Relaxed structures from a DFT study of an O vacancy near the interface of HfO2/SiO2 on Si(001)

They can include metastable forms and reference structures, such as a clean host or a free molecule. Learned potentials proposed many of the starting structures, and made any amorphous part.

A periodic cell (H4Hf33O129Si122, charge +2), relaxed in r2SCAN:
288
Lattice="10.8885 0 0 0 10.8885 0 1.0762 -0.3654 37.9438" pbc="T T T"
O 2.846 2.75 0.182
Si 4.032 3.866 0.246
O 8.317 8.128 0.232
Si 9.463 9.276 0.218
Si 2.007 7.048 0.325
Si 1.584 1.744 0.385
Si 4.107 9.402 0.377
Si 7.516 1.808 0.519
Si 7.201 6.973 0.456
Si 9.191 3.594 0.562
Si 0.246 8.152 1.533
Si 2.831 0.063 1.599
Si 5.68 2.789 1.642
Si 8.483 0.033 1.7
Si 3.028 5.474 1.713
Si 5.632 8.207 1.721
Si 0.092 2.777 1.843
Si 8.315 5.387 1.781
Si 4.27 1.39 2.951
Si 1.559 4.166 3.043
Si 9.783 6.802 2.97
Si 1.528 9.544 2.974
Si 7.033 9.582 3.016
Si 6.926 4.116 3.139
Si 4.339 6.823 3.103
Si 9.776 1.31 3.176
Si 5.629 0.039 4.375
Si 2.926 2.747 4.373
Si 8.345 2.722 4.443
Si 0.207 5.496 4.434
Si 2.908 8.206 4.385
Si 8.398 8.173 4.362
Si 0.252 -0.04 4.485
Si 5.64 5.481 4.524
Si 1.598 1.383 5.778
Si 6.976 1.373 5.769
Si 4.248 4.096 5.784
Si 9.73 4.104 5.77
Si 7.049 6.847 5.796
Si 1.562 6.855 5.765
Si 9.729 9.508 5.776
Si 4.281 9.56 5.752
Si 8.355 0.003 7.114
Si 0.209 2.739 7.144
Si 5.63 2.743 7.138
Si 2.904 5.481 7.134
Si 5.651 8.204 7.148
Si 2.943 0.03 7.168
Si 8.386 5.46 7.174
Si 11.084 8.171 7.16
Si 4.307 1.398 8.52
Si 9.704 1.365 8.472
Si 1.562 4.129 8.492
Si 6.989 4.089 8.497
Si 4.279 6.82 8.491
Si 9.739 6.824 8.535
Si 1.555 9.538 8.495
Si 7.018 9.562 8.504
Si 11.04 -0.015 9.847
Si 5.685 0.05 9.884
Si 8.332 2.702 9.868
Si 2.952 2.799 9.857
Si 5.634 5.453 9.872
Si 11.104 5.464 9.897
Si 2.924 8.187 9.873
Si 8.355 8.187 9.89
Si 1.554 1.388 11.074
Si 9.682 4.093 11.169
Si 6.971 6.825 11.222
Si 4.335 9.549 11.178
Si 7.011 1.371 11.325
Si 4.314 4.119 11.295
Si 1.574 6.835 11.261
Si 9.683 9.543 11.281
Si 2.954 0.091 12.419
Si 11.054 2.676 12.438
Si 8.336 5.45 12.561
Si 5.645 8.201 12.623
Si 11.062 8.175 12.632
Si 8.298 -0.059 12.742
Si 5.676 2.764 12.717
Si 2.981 5.534 12.657
Si 1.51 4.07 13.719
Si 1.648 9.612 13.751
Si 4.268 1.315 13.944
Si 9.765 1.342 13.902
Si 9.648 6.805 13.962
Si 7.03 4.183 14.071
Si 4.291 6.945 14.094
Si 6.95 9.432 14.188
Si 2.608 2.536 15.073
Si 10.92 5.205 15.104
Si 0.53 0.217 15.162
Si 8.734 2.968 15.222
Si 6.085 6.002 15.346
Si 3.231 8.785 15.274
Si 5.067 10.411 15.282
Si 7.983 7.623 15.474
O 1.545 1.414 15.603
O 9.862 4.072 15.687
H 0.829 5.857 16.163
O 3.08 3.359 16.378
O 8.204 2.155 16.524
O 11.113 10.276 16.527
H 5.375 -0.032 16.669
O 2.385 8.663 16.695
O 5.387 5.688 16.792
O 8.62 7.846 16.987
Si 1.166 9.388 17.539
O 6.553 3.628 17.794
Si 2.649 3.422 17.95
Si 7.884 2.724 18.023
O 10.034 5.872 17.991
O 1.122 4.013 18.07
Si 5.425 4.744 18.111
O 11.04 8.284 18.133
Si 9.659 7.434 18.2
O 9.279 3.429 18.495
O 3.913 4.288 18.524
O 2.728 1.935 18.56
Si 10.54 4.474 18.672
O 1.859 10.312 18.663
O 7.383 1.553 18.985
O 6.028 5.586 19.336
Si 2.066 0.806 19.516
O 8.936 7.687 19.645
O 0.589 1.376 19.893
O 6.692 10.076 19.974
O 10.754 4.738 20.232
Si 7.542 0.559 20.251
O 9.154 0.315 20.357
O 2.94 0.577 20.844
Si 6.421 5.187 20.858
Si 10.398 1.071 21.038
O 7.859 4.515 21.101
Si 9.194 7.989 21.232
Hf 6.018 8.813 21.323
O 5.3 4.153 21.441
O 6.411 6.666 21.544
O 10.387 8.949 21.516
O 7.116 1.198 21.659
O 3.271 5.754 21.653
O 10.034 2.435 21.907
Hf 9.74 4.479 21.855
O 4.167 8.227 21.86
O 9.333 6.59 22.097
O 1.567 7.699 22.119
O 7.876 8.591 22.072
O 2.867 3.139 22.151
Si 3.901 4.363 22.194
O 11.029 0.28 22.306
Si 3.029 7.185 22.355
O 5.394 10.287 22.571
Hf 3.16 1.034 22.772
O 11.314 4.832 23.149
Hf 0.699 9.23 23.087
O 2.585 9.958 23.262
Hf 7.594 6.654 23.363
Hf 6.59 0.85 23.544
O 4.911 1.958 23.576
O 1.597 1.811 23.713
O 3.847 4.597 23.849
O 6.483 5.015 23.819
Hf 10.441 1.535 23.949
O 8.417 1.985 24.011
O 8.875 4.871 23.958
O 3.355 7.21 24.031
O 5.886 7.627 24.049
Hf 4.439 9.2 24.123
Hf 1.854 3.825 24.172
O 11.48 7.828 24.632
Hf 10.443 6.039 24.741
O 10.643 10.595 24.714
O 8.752 7.468 24.802
O 6.223 10.149 24.888
O 3.717 0.334 25.041
Hf 7.512 3.609 25.012
Hf 5.045 5.926 24.98
O 11.007 3.071 25.245
O 6.585 1.673 25.546
O 1.388 5.478 25.472
Hf 4.546 2.203 25.709
O 2.72 3.009 25.894
O 5.591 4.012 25.927
Hf 2.161 7.321 25.997
O 3.718 8.775 26.021
O 6.71 6.27 26.317
O 3.766 6.03 26.503
O 8.606 9.773 26.52
O 9.799 5.994 26.614
Hf 6.822 -0.247 26.753
O 1.454 0.778 26.84
Hf 8.301 7.591 26.79
Hf 10.525 10.424 26.77
O 7.998 3.756 26.907
O 1.278 9.118 26.854
Hf 3.02 10.478 26.889
O 9.925 1.456 27.019
Hf 0.937 2.717 27.145
O 4.686 0.895 27.343
O 6.502 8.81 27.552
Hf 6.509 4.916 27.887
O 9.971 7.943 28.023
O 1.941 6.903 28.061
O 7.263 1.128 28.189
O 10.389 3.908 28.203
O 2.239 3.79 28.313
Hf 8.875 2.49 28.366
O 4.901 3.668 28.452
Hf 3.376 5.473 28.48
O 8.024 6.167 28.55
Hf 9.956 5.851 28.742
O 5.221 6.388 28.843
O 2.77 9.715 28.849
O 10.622 10.335 28.86
Hf 0.835 8.512 28.959
Hf 5.592 1.877 29.187
O 0.923 1.864 29.346
O 7.294 3.463 29.398
Hf 5.766 8.326 29.378
O 5.398 10.474 29.645
O 3.727 1.502 29.9
O 11.068 6.939 30.114
Hf 2.356 2.967 30.188
O 9.271 1.875 30.27
O 2.899 5.119 30.374
O 7.381 8.207 30.363
Hf 3.594 10.356 30.501
Hf 10.895 0.488 30.568
O 9.532 4.658 30.743
O 4.401 8.466 30.887
O 0.933 9.363 30.872
O 5.856 2.485 31.234
Hf 7.925 3.236 31.376
O 1.942 0.858 31.604
O 1.058 3.689 31.65
Si 7.708 8.409 31.929
Si 10.578 4.503 31.952
O 3.506 3.384 32.06
O 7.073 4.919 32.074
Hf 11.16 7.864 32.103
O 9.168 7.85 32.209
O 9.883 0.084 32.271
O 2.39 7.214 32.256
O 7.454 9.955 32.311
Hf 2.512 5.187 32.433
Si 4.829 2.595 32.496
O 7.816 1.715 32.647
O 11.232 5.815 32.619
O 6.5 7.589 32.75
O 3.215 9.839 32.7
Si 8.41 0.246 32.907
O 4.253 1.128 32.913
O 4.721 5.942 32.94
Hf 4.057 7.956 32.932
Si 2.745 0.474 32.984
O 9.77 3.59 33.069
Si 6.37 5.938 33.074
O 5.437 3.318 33.836
O 11.209 8.71 33.917
O 1.923 0.777 34.313
O 2.425 5.19 34.414
O 8.268 0.061 34.541
O 7.18 5.836 34.499
Si 9.981 3.44 34.713
O 3.419 7.619 34.817
O 11.503 2.888 35.087
O 8.796 2.513 35.28
Si 5.109 2.795 35.346
O 9.636 4.91 35.291
O 9.259 7.466 35.256
Si 10.762 8.129 35.332
Si 1.95 1.96 35.419
O 3.485 2.538 35.358
Si 8.483 6.057 35.442
Si 2.441 6.454 35.407
Si 7.811 1.244 35.529
O 6.198 1.577 35.53
O 11.83 6.99 35.758
O 5.432 3.805 36.607
O 10.796 9.226 36.586
O 1.851 1.275 36.903
O 2.874 5.879 36.889
O 8.14 0.774 37.048
O 7.861 5.996 36.96
H 5.827 9.608 37.112
H 10.784 3.68 37.202
O 4.096 7.898 37.885

A periodic cell (H4Hf33O129Si122, charge -1, net moment 1 μB), relaxed in r2SCAN:
288
Lattice="10.8885 0 0 0 10.8885 0 1.0762 -0.3654 37.9438" pbc="T T T"
O 2.853 2.736 0.115
O 8.318 8.116 0.166
Si 4.035 3.857 0.291
Si 9.462 9.27 0.265
Si 1.596 1.738 0.421
Si 2.005 7.054 0.384
Si 4.101 9.39 0.424
Si 7.203 6.978 0.497
Si 7.511 1.802 0.579
Si 9.178 3.579 0.611
Si 0.24 8.151 1.547
Si 2.825 0.057 1.617
Si 8.485 0.021 1.718
Si 5.672 2.784 1.657
Si 3.03 5.467 1.724
Si 5.634 8.199 1.743
Si 8.305 5.391 1.797
Si 0.103 2.768 1.853
Si 4.266 1.384 2.983
Si 9.778 6.8 3.003
Si 1.525 9.539 3.004
Si 1.558 4.163 3.076
Si 4.341 6.812 3.134
Si 7.032 9.576 3.053
Si 9.784 1.3 3.198
Si 6.921 4.113 3.163
Si 5.625 0.033 4.385
Si 2.923 2.744 4.379
Si 8.345 2.713 4.434
Si 0.209 5.496 4.442
Si 2.907 8.198 4.384
Si 8.397 8.169 4.373
Si 5.643 5.478 4.538
Si 0.254 10.844 4.497
Si 1.602 1.381 5.797
Si 6.978 1.373 5.781
Si 4.246 4.09 5.802
Si 9.726 4.096 5.777
Si 7.052 6.845 5.819
Si 1.562 6.856 5.783
Si 9.728 9.503 5.795
Si 4.276 9.551 5.768
Si 8.354 0.004 7.105
Si 0.207 2.737 7.132
Si 5.632 2.738 7.13
Si 2.903 5.48 7.125
Si 5.65 8.202 7.143
Si 2.945 0.026 7.163
Si 8.39 5.455 7.167
Si 11.087 8.168 7.158
Si 4.309 1.395 8.522
Si 9.704 1.366 8.472
Si 1.559 4.128 8.49
Si 6.989 4.086 8.498
Si 4.274 6.818 8.494
Si 9.741 6.819 8.54
Si 1.557 9.536 8.5
Si 7.019 9.563 8.505
Si 11.042 -0.011 9.825
Si 8.334 2.703 9.844
Si 2.95 2.799 9.83
Si 5.635 5.455 9.849
Si 5.688 0.049 9.867
Si 11.107 5.462 9.881
Si 2.925 8.185 9.853
Si 8.355 8.187 9.867
Si 1.554 1.393 11.061
Si 9.685 4.087 11.159
Si 6.973 6.824 11.21
Si 4.331 9.552 11.172
Si 7.017 1.373 11.31
Si 4.311 4.12 11.277
Si 1.577 6.835 11.253
Si 9.684 9.546 11.266
Si 2.955 0.095 12.376
Si 11.056 2.676 12.399
Si 8.338 5.457 12.518
Si 2.983 5.534 12.628
Si 5.647 8.197 12.589
Si 11.067 8.184 12.598
Si 8.306 -0.052 12.71
Si 5.678 2.767 12.677
Si 1.513 4.063 13.695
Si 1.649 9.628 13.731
Si 4.265 1.321 13.907
Si 9.771 1.353 13.887
Si 9.649 6.809 13.929
Si 7.037 4.188 14.037
Si 4.295 6.947 14.075
Si 6.955 9.43 14.153
Si 2.613 2.529 15.027
Si 10.913 5.205 15.049
Si 0.539 0.235 15.118
Si 8.736 2.989 15.166
Si 3.237 8.789 15.218
Si 5.064 10.407 15.224
Si 6.104 6.009 15.286
Si 7.982 7.625 15.419
O 1.556 1.421 15.62
O 9.858 4.088 15.696
H 0.811 5.854 16.125
O 3.103 3.346 16.355
O 8.202 2.191 16.501
O 11.114 10.304 16.514
H 5.357 -0.04 16.62
O 2.399 8.677 16.677
O 5.44 5.679 16.773
O 8.616 7.845 16.974
Si 1.175 9.404 17.484
Si 2.67 3.427 17.905
O 6.559 3.615 17.886
Si 7.91 2.727 17.993
O 10.051 5.89 18.022
O 1.143 4.015 18.074
Si 5.435 4.756 18.084
O 11.046 8.312 18.127
Si 9.667 7.458 18.158
O 9.296 3.431 18.512
O 3.921 4.301 18.51
O 2.745 1.955 18.573
Si 10.559 4.477 18.642
O 1.856 10.314 18.656
O 7.456 1.53 18.966
O 6.005 5.61 19.34
Si 2.069 0.809 19.48
O 8.959 7.708 19.64
O 0.596 1.382 19.894
O 6.709 10.082 19.986
Si 7.564 0.568 20.242
O 10.77 4.719 20.225
O 9.165 0.293 20.42
O 2.933 0.585 20.834
Si 6.416 5.187 20.84
Si 10.422 1.071 21.044
O 7.858 4.529 21.114
Si 9.204 7.986 21.22
Hf 6.031 8.801 21.3
O 5.305 4.151 21.45
O 7.109 1.218 21.645
O 6.402 6.657 21.556
O 10.377 8.952 21.568
O 3.277 5.761 21.666
Hf 9.754 4.48 21.825
O 10.049 2.43 21.924
O 4.179 8.233 21.892
O 9.344 6.587 22.095
O 1.577 7.706 22.135
O 7.875 8.574 22.067
O 2.862 3.15 22.157
Si 3.906 4.366 22.195
O 11.076 0.29 22.313
Si 3.038 7.189 22.369
O 5.425 10.271 22.567
Hf 3.15 1.037 22.746
Hf 0.71 9.238 23.102
O 11.314 4.829 23.155
O 2.604 9.965 23.271
Hf 7.601 6.639 23.352
Hf 6.596 0.853 23.524
O 4.907 1.944 23.564
O 1.611 1.818 23.729
O 6.487 5.006 23.831
Hf 10.453 1.543 23.949
O 3.855 4.595 23.854
O 8.426 1.981 24.016
O 8.879 4.874 23.972
O 3.361 7.208 24.045
O 5.897 7.616 24.069
Hf 4.458 9.198 24.12
Hf 1.86 3.83 24.178
O 11.486 7.834 24.647
Hf 10.446 6.043 24.74
O 10.651 10.602 24.722
O 8.751 7.466 24.802
O 6.236 10.153 24.887
Hf 7.521 3.608 25.019
Hf 5.054 5.922 24.993
O 3.73 0.33 25.061
O 11.015 3.069 25.257
O 6.587 1.676 25.537
O 1.393 5.483 25.476
Hf 4.549 2.194 25.703
O 2.729 3.013 25.903
O 5.598 4.009 25.94
Hf 2.171 7.322 26.009
O 3.728 8.775 26.026
O 6.715 6.273 26.331
O 3.772 6.027 26.512
O 8.616 9.778 26.524
O 9.807 6.003 26.617
Hf 6.833 -0.237 26.752
O 1.468 0.778 26.846
Hf 8.311 7.592 26.793
Hf 10.537 10.427 26.783
O 8.007 3.761 26.913
O 1.291 9.122 26.866
Hf 3.034 10.477 26.903
O 9.935 1.457 27.035
Hf 0.951 2.718 27.161
O 4.699 0.903 27.35
O 6.502 8.829 27.558
Hf 6.521 4.919 27.901
O 9.98 7.952 28.028
O 1.96 6.913 28.071
O 7.273 1.141 28.188
O 10.4 3.916 28.203
O 2.25 3.798 28.32
Hf 8.888 2.497 28.382
O 4.913 3.687 28.473
Hf 3.392 5.477 28.5
O 8.035 6.176 28.556
Hf 9.968 5.857 28.758
O 5.235 6.402 28.85
O 2.783 9.727 28.868
O 10.633 10.34 28.868
Hf 0.844 8.516 28.979
Hf 5.604 1.887 29.207
O 0.933 1.873 29.345
O 7.31 3.473 29.407
Hf 5.768 8.343 29.391
O 5.416 10.502 29.665
O 3.732 1.517 29.893
O 11.084 6.939 30.112
Hf 2.361 2.98 30.204
O 9.288 1.883 30.273
O 2.906 5.121 30.382
O 7.383 8.217 30.367
Hf 3.61 10.375 30.526
Hf 10.906 0.493 30.585
O 9.547 4.67 30.74
O 4.41 8.485 30.891
O 0.925 9.366 30.885
O 5.856 2.508 31.239
Hf 7.935 3.25 31.401
O 1.947 0.863 31.602
O 1.059 3.692 31.658
Si 7.717 8.406 31.938
Si 10.582 4.509 31.964
O 3.509 3.388 32.068
O 7.073 4.933 32.072
Hf 11.171 7.875 32.148
O 9.178 7.841 32.187
O 9.886 0.096 32.275
O 2.4 7.218 32.258
O 7.472 9.953 32.316
Si 4.836 2.603 32.517
Hf 2.521 5.19 32.47
O 7.813 1.707 32.62
O 11.242 5.821 32.623
O 3.206 9.842 32.698
O 6.507 7.592 32.753
Si 8.415 0.25 32.928
O 4.26 1.117 32.871
O 4.727 5.95 32.941
Si 2.744 0.481 32.995
Hf 4.057 7.959 32.967
O 9.757 3.6 33.063
Si 6.378 5.94 33.095
O 5.442 3.317 33.849
O 11.185 8.73 33.929
O 1.919 0.784 34.311
O 2.444 5.209 34.425
O 8.265 0.074 34.548
O 7.185 5.837 34.505
Si 9.978 3.445 34.733
O 3.414 7.623 34.814
O 11.505 2.888 35.059
O 8.778 2.517 35.244
O 9.25 7.472 35.228
O 3.483 2.541 35.312
O 9.634 4.922 35.275
Si 1.952 1.959 35.447
Si 5.11 2.8 35.384
Si 10.745 8.147 35.367
O 6.194 1.568 35.513
Si 8.48 6.066 35.48
Si 2.439 6.461 35.452
Si 7.809 1.246 35.569
O 11.815 6.984 35.709
O 5.437 3.807 36.619
O 10.805 9.226 36.603
O 1.86 1.27 36.905
O 2.859 5.899 36.912
O 7.857 6 36.973
O 8.156 0.792 37.064
H 10.726 3.629 37.216
H 5.823 9.597 37.153
O 4.096 7.89 37.875

A periodic cell (H4Hf33O129Si122, charge -2), relaxed in r2SCAN:
288
Lattice="10.8885 0 0 0 10.8885 0 1.0762 -0.3654 37.9438" pbc="T T T"
O 2.856 2.73 0.109
O 8.321 8.106 0.161
Si 4.037 3.852 0.292
Si 9.464 9.263 0.268
Si 1.601 1.732 0.423
Si 2.008 7.05 0.387
Si 4.105 9.384 0.433
Si 7.204 6.971 0.501
Si 7.512 1.796 0.586
Si 9.179 3.569 0.621
Si 0.243 8.145 1.548
Si 2.826 0.052 1.62
Si 8.487 0.013 1.719
Si 5.673 2.78 1.659
Si 3.032 5.461 1.725
Si 5.638 8.191 1.749
Si 8.305 5.384 1.8
Si 0.108 2.758 1.856
Si 4.268 1.38 2.985
Si 9.78 6.793 3.005
Si 1.527 9.533 3.006
Si 1.561 4.156 3.079
Si 4.343 6.805 3.138
Si 7.036 9.569 3.057
Si 9.787 1.291 3.201
Si 6.92 4.108 3.167
Si 5.628 0.027 4.383
Si 2.925 2.738 4.379
Si 8.346 2.706 4.427
Si 0.211 5.49 4.441
Si 2.908 8.192 4.381
Si 8.401 8.161 4.373
Si 5.643 5.473 4.539
Si 0.258 10.836 4.497
Si 1.605 1.373 5.796
Si 6.982 1.367 5.779
Si 4.249 4.082 5.803
Si 9.726 4.087 5.774
Si 1.566 6.849 5.781
Si 7.056 6.839 5.819
Si 4.277 9.544 5.765
Si 9.731 9.494 5.796
Si 8.357 -0.003 7.098
Si 0.209 2.73 7.125
Si 5.636 2.729 7.125
Si 2.905 5.474 7.12
Si 5.652 8.195 7.137
Si 2.948 0.019 7.158
Si 8.393 5.446 7.162
Si 0.203 8.159 7.155
Si 4.313 1.387 8.518
Si 9.707 1.359 8.465
Si 1.56 4.121 8.484
Si 6.993 4.078 8.494
Si 4.276 6.811 8.489
Si 9.744 6.811 8.536
Si 1.561 9.528 8.495
Si 7.022 9.556 8.5
Si 11.045 -0.019 9.815
Si 8.338 2.694 9.836
Si 2.952 2.791 9.821
Si 5.638 5.448 9.84
Si 2.929 8.177 9.846
Si 5.691 0.041 9.86
Si 11.109 5.453 9.875
Si 8.357 8.178 9.858
Si 1.557 1.385 11.052
Si 9.69 4.076 11.154
Si 1.581 6.826 11.245
Si 6.977 6.815 11.203
Si 4.334 9.544 11.167
Si 7.021 1.365 11.303
Si 4.314 4.112 11.268
Si 9.687 9.538 11.256
Si 2.956 0.087 12.364
Si 11.061 2.664 12.389
Si 8.34 5.447 12.508
Si 2.987 5.526 12.619
Si 5.651 8.187 12.58
Si 11.069 8.175 12.587
Si 8.309 -0.062 12.7
Si 5.681 2.759 12.666
Si 1.517 4.053 13.685
Si 1.651 9.62 13.722
Si 4.266 1.314 13.894
Si 9.775 1.342 13.878
Si 9.651 6.799 13.917
Si 7.041 4.179 14.027
Si 4.298 6.94 14.067
Si 6.961 9.417 14.142
Si 2.616 2.52 15.016
Si 10.916 5.195 15.034
Si 0.542 0.226 15.11
Si 8.739 2.978 15.153
Si 3.241 8.784 15.206
Si 5.067 10.399 15.206
Si 6.109 6 15.274
Si 7.988 7.614 15.406
O 1.559 1.413 15.61
O 9.861 4.077 15.684
H 0.813 5.842 16.112
O 3.106 3.332 16.349
O 8.206 2.18 16.491
O 11.123 10.3 16.512
H 5.361 -0.048 16.603
O 2.408 8.674 16.671
O 5.446 5.669 16.764
O 8.627 7.835 16.962
Si 1.185 9.399 17.48
Si 2.675 3.413 17.899
O 6.565 3.606 17.875
Si 7.914 2.716 17.983
O 10.059 5.879 18.014
O 1.148 4.004 18.07
Si 5.441 4.747 18.075
Si 9.676 7.448 18.148
O 11.055 8.302 18.117
O 9.301 3.42 18.5
O 3.927 4.29 18.499
O 2.751 1.943 18.57
Si 10.564 4.466 18.637
O 1.865 10.305 18.656
O 7.458 1.52 18.956
O 6.008 5.596 19.334
Si 2.081 0.799 19.487
O 8.965 7.696 19.628
O 0.607 1.372 19.897
O 6.716 10.069 19.97
Si 7.572 0.552 20.23
O 10.77 4.707 20.22
O 9.177 0.282 20.393
O 2.943 0.58 20.84
Si 6.418 5.175 20.835
Si 10.423 1.06 21.038
O 7.859 4.514 21.105
Si 9.208 7.973 21.21
Hf 6.032 8.791 21.291
O 5.306 4.141 21.446
O 6.405 6.644 21.549
O 7.13 1.199 21.637
O 10.385 8.936 21.553
O 3.28 5.747 21.671
Hf 9.754 4.469 21.824
O 10.048 2.42 21.914
O 4.177 8.221 21.869
O 9.345 6.575 22.086
O 1.578 7.692 22.132
O 7.88 8.563 22.054
O 2.864 3.141 22.159
Si 3.911 4.354 22.201
O 11.06 0.275 22.312
Si 3.041 7.181 22.365
O 5.447 10.25 22.556
Hf 3.161 1.033 22.762
Hf 0.71 9.228 23.096
O 11.313 4.818 23.152
Hf 7.601 6.634 23.348
O 2.602 9.953 23.258
Hf 6.615 0.841 23.52
O 4.936 1.94 23.542
O 1.601 1.808 23.723
O 6.483 5.003 23.829
Hf 10.45 1.534 23.947
O 3.862 4.579 23.861
O 8.428 1.983 24.008
O 8.875 4.869 23.967
O 3.365 7.202 24.039
O 5.898 7.611 24.058
Hf 4.457 9.199 24.117
Hf 1.86 3.817 24.179
O 11.484 7.828 24.641
Hf 10.446 6.035 24.736
O 10.653 10.595 24.722
O 8.751 7.464 24.794
O 6.225 10.147 24.89
O 3.724 0.332 25.036
Hf 7.511 3.601 25.015
Hf 5.053 5.923 24.992
O 11.009 3.065 25.254
O 6.587 1.675 25.531
O 1.392 5.48 25.47
Hf 4.535 2.197 25.67
O 2.712 3.016 25.916
O 5.596 4.015 25.95
Hf 2.167 7.321 26.009
O 3.725 8.768 26.021
O 6.712 6.279 26.325
O 3.769 6.029 26.512
O 8.605 9.784 26.521
O 9.81 6.005 26.614
Hf 6.799 -0.235 26.755
Hf 8.306 7.604 26.786
Hf 10.527 10.422 26.781
O 1.463 0.778 26.852
O 8.006 3.763 26.907
O 1.286 9.121 26.862
Hf 3.039 10.481 26.888
O 9.934 1.456 27.033
Hf 0.947 2.716 27.158
O 4.718 0.906 27.338
O 6.519 8.811 27.561
Hf 6.517 4.923 27.893
O 9.979 7.959 28.02
O 1.951 6.91 28.069
O 7.276 1.141 28.188
O 10.395 3.918 28.203
O 2.239 3.803 28.326
Hf 8.882 2.497 28.373
O 4.898 3.719 28.496
Hf 3.394 5.475 28.5
O 8.034 6.177 28.551
Hf 9.965 5.86 28.746
O 5.233 6.41 28.848
O 2.774 9.727 28.863
O 10.629 10.342 28.87
Hf 0.843 8.519 28.973
Hf 5.595 1.893 29.178
O 0.929 1.875 29.351
O 7.304 3.475 29.398
Hf 5.772 8.343 29.386
O 5.413 10.497 29.651
O 3.728 1.516 29.881
O 11.073 6.944 30.11
Hf 2.361 2.981 30.2
O 9.282 1.884 30.27
O 2.898 5.129 30.385
O 7.384 8.217 30.372
Hf 3.608 10.374 30.514
Hf 10.903 0.496 30.582
O 9.543 4.666 30.744
O 4.41 8.486 30.89
O 0.923 9.367 30.885
O 5.854 2.508 31.23
Hf 7.928 3.248 31.39
O 1.949 0.863 31.599
O 1.059 3.69 31.66
Si 7.715 8.409 31.941
Si 10.579 4.505 31.965
O 3.51 3.389 32.064
O 7.073 4.933 32.072
Hf 11.169 7.874 32.143
O 9.176 7.844 32.194
O 9.884 0.1 32.275
O 2.397 7.219 32.259
O 7.469 9.956 32.32
Si 4.838 2.604 32.51
Hf 2.517 5.189 32.466
O 7.811 1.711 32.62
O 11.24 5.819 32.62
O 3.208 9.843 32.697
O 6.507 7.594 32.758
Si 8.413 0.254 32.928
O 4.261 1.119 32.869
O 4.728 5.951 32.94
Si 2.747 0.482 32.99
Hf 4.056 7.96 32.961
O 9.762 3.598 33.071
Si 6.378 5.94 33.095
O 5.442 3.316 33.846
O 11.185 8.728 33.928
O 1.922 0.784 34.308
O 2.447 5.209 34.423
O 8.266 0.076 34.549
O 7.186 5.835 34.505
Si 9.982 3.443 34.738
O 3.415 7.624 34.812
O 11.509 2.885 35.065
O 9.251 7.468 35.23
O 3.485 2.54 35.312
O 8.782 2.515 35.251
O 9.635 4.92 35.281
Si 1.956 1.955 35.449
Si 5.112 2.8 35.382
Si 10.746 8.144 35.366
O 6.197 1.568 35.512
Si 8.48 6.064 35.483
Si 2.442 6.461 35.45
Si 7.81 1.246 35.573
O 11.817 6.982 35.707
O 5.439 3.806 36.618
O 10.806 9.222 36.604
O 1.866 1.262 36.904
O 2.862 5.899 36.911
O 7.854 5.998 36.975
O 8.154 0.788 37.068
H 10.725 3.619 37.224
H 5.828 9.592 37.163
O 4.101 7.886 37.877
